Relaxed point defects in Ta3Ru (Pm-3n)

Each is one defect in a periodic cell, named by the atoms that it adds and removes. Nearby atoms may have rearranged, and its site needn't be the most stable one. Unless it was free, the lattice is the bulk crystal's, which may come from another functional.

One interstitial O atom (ORu16Ta48), relaxed in r2SCAN with the lattice free:
65
Lattice="10.2932 -0.0288 -0.0288 -0.0288 10.2932 -0.0288 -0.0288 -0.0288 10.2932" pbc="T T T"
Ta 7.721 1.277 -0.018
Ta 7.71 6.429 -0.04
Ta 5.131 2.541 1.246
Ta 10.166 2.655 1.246
Ta 5.136 7.685 1.246
O 1.28 1.277 1.274
Ta -0.013 7.719 1.274
Ta 6.426 -0.026 2.549
Ta 1.251 5.129 2.538
Ta 3.824 5.107 2.542
Ta 6.393 5.112 2.531
Ta 8.964 5.144 2.535
Ru 2.558 7.673 2.549
Ru 7.693 7.689 2.532
Ru 2.569 2.566 2.563
Ru 7.675 2.552 2.553
Ta 3.851 10.219 2.564
Ta 8.944 10.224 2.569
Ta 1.251 10.164 2.652
Ta 5.11 2.545 3.818
Ta 10.221 2.567 3.846
Ta 10.255 7.646 3.825
Ta 5.115 7.677 3.817
Ta 2.543 1.249 5.126
Ta 7.688 1.248 5.131
Ta 2.547 3.821 5.104
Ta 7.68 3.82 5.11
Ru 5.116 5.113 5.11
Ru 10.258 5.102 5.096
Ta 2.537 6.39 5.109
Ta 7.683 6.395 5.107
Ta 2.54 8.962 5.141
Ta 7.68 8.97 5.11
Ru 10.237 10.239 5.115
Ru 5.102 10.255 5.099
Ta 5.114 2.534 6.387
Ta -0.024 2.552 6.421
Ta -0.035 7.707 6.426
Ta 5.112 7.68 6.392
Ta 3.831 10.252 7.643
Ta 1.279 -0.015 7.716
Ta 6.431 -0.037 7.704
Ru 7.691 2.535 7.688
Ru 2.554 2.556 7.67
Ta 1.251 5.134 7.682
Ta 3.822 5.113 7.674
Ta 6.397 5.11 7.677
Ta 8.973 5.113 7.675
Ru 2.537 7.691 7.686
Ru 7.679 7.677 7.674
Ta 8.971 10.245 7.68
Ta 10.226 2.571 8.939
Ta 5.146 2.538 8.959
Ta -0.046 7.712 8.995
Ta 5.115 7.678 8.967
Ta 2.657 1.248 10.161
Ta 2.569 3.849 10.216
Ta 7.649 3.828 10.249
Ru 10.241 5.118 10.232
Ta 2.574 8.942 10.221
Ta 7.685 8.969 10.242
Ru 5.12 10.235 10.236
Ru 10.226 10.224 10.221
Ru 5.104 5.099 10.252
Ta 2.525 6.395 10.264
